Relaxed crystal structures

TlNp2S6 (Immm), relaxed in r2SCAN:
{"group": "Immm", "cell": {"a": 4.058, "b": 5.441, "c": 20.553}, "sites": [["Tl", "2a", 0, 0, 0], ["Np", "4j", 0.5, 0, 0.3149], ["S", "4i", 0, 0, 0.2226], ["S", "8l", 0, 0.1912, 0.3986]]}

NpS3 (P21/m), relaxed in r2SCAN:
{"group": "P2_1/m", "cell": {"a": 5.394, "b": 4.021, "c": 9.208, "beta": 97.77}, "sites": [["Np", "2e", 0.2844, 0.25, 0.65], ["S", "2e", 0.7638, 0.25, 0.5584], ["S", "2e", 0.4818, 0.25, 0.1754], ["S", "2e", 0.8625, 0.25, 0.1724]]}

Ba2NpS6 (I-4m2), relaxed in r2SCAN:
{"group": "I-4m2", "cell": {"a": 5.463, "c": 16.069}, "sites": [["Np", "2a", 0, 0, 0], ["Ba", "4e", 0, 0, 0.3656], ["S", "4f", 0, 0.5, 0.0236], ["S", "8i", 0.1893, 0, 0.1628]]}

TlBa4S5 (I4/m), relaxed in r2SCAN:
{"group": "I4/m", "cell": {"a": 10.052, "c": 6.31}, "sites": [["Tl", "2a", 0, 0, 0], ["Ba", "8h", 0.2016, 0.3984, 0], ["S", "2b", 0, 0, 0.5], ["S", "8h", 0.2971, 0.0981, 0]]}

TlSCl7 (P3), relaxed in r2SCAN:
{"group": "P3", "cell": {"a": 7.692, "c": 6.222}, "sites": [["Tl", "1a", 0, 0, 0], ["Cl", "1a", 0, 0, 0.3961], ["Cl", "3d", 0.339, 1.0723, 0.9035], ["S", "1c", "2/3", "1/3", 0.5779], ["Cl", "3d", 0.9288, 0.5145, 0.4347]]}

Rb5TlS4 (P-42m), relaxed in r2SCAN:
{"group": "P-42m", "cell": {"a": 7.293, "c": 7.09}, "sites": [["Tl", "1a", 0, 0, 0], ["Rb", "1b", 0.5, 0.5, 0.5], ["Rb", "1c", 0, 0, 0.5], ["Rb", "1d", 0.5, 0.5, 0], ["Rb", "2f", 0.5, 0, 0.5], ["S", "4n", 0.2181, 0.2181, 0.2068]]}

La4NpS5 (I4/m), relaxed in r2SCAN:
{"group": "I4/m", "cell": {"a": 9.242, "c": 5.848}, "sites": [["Np", "2a", 0, 0, 0], ["La", "8h", 0.1999, 0.4021, 0], ["S", "2b", 0, 0, 0.5], ["S", "8h", 0.2936, 0.0986, 0]]}
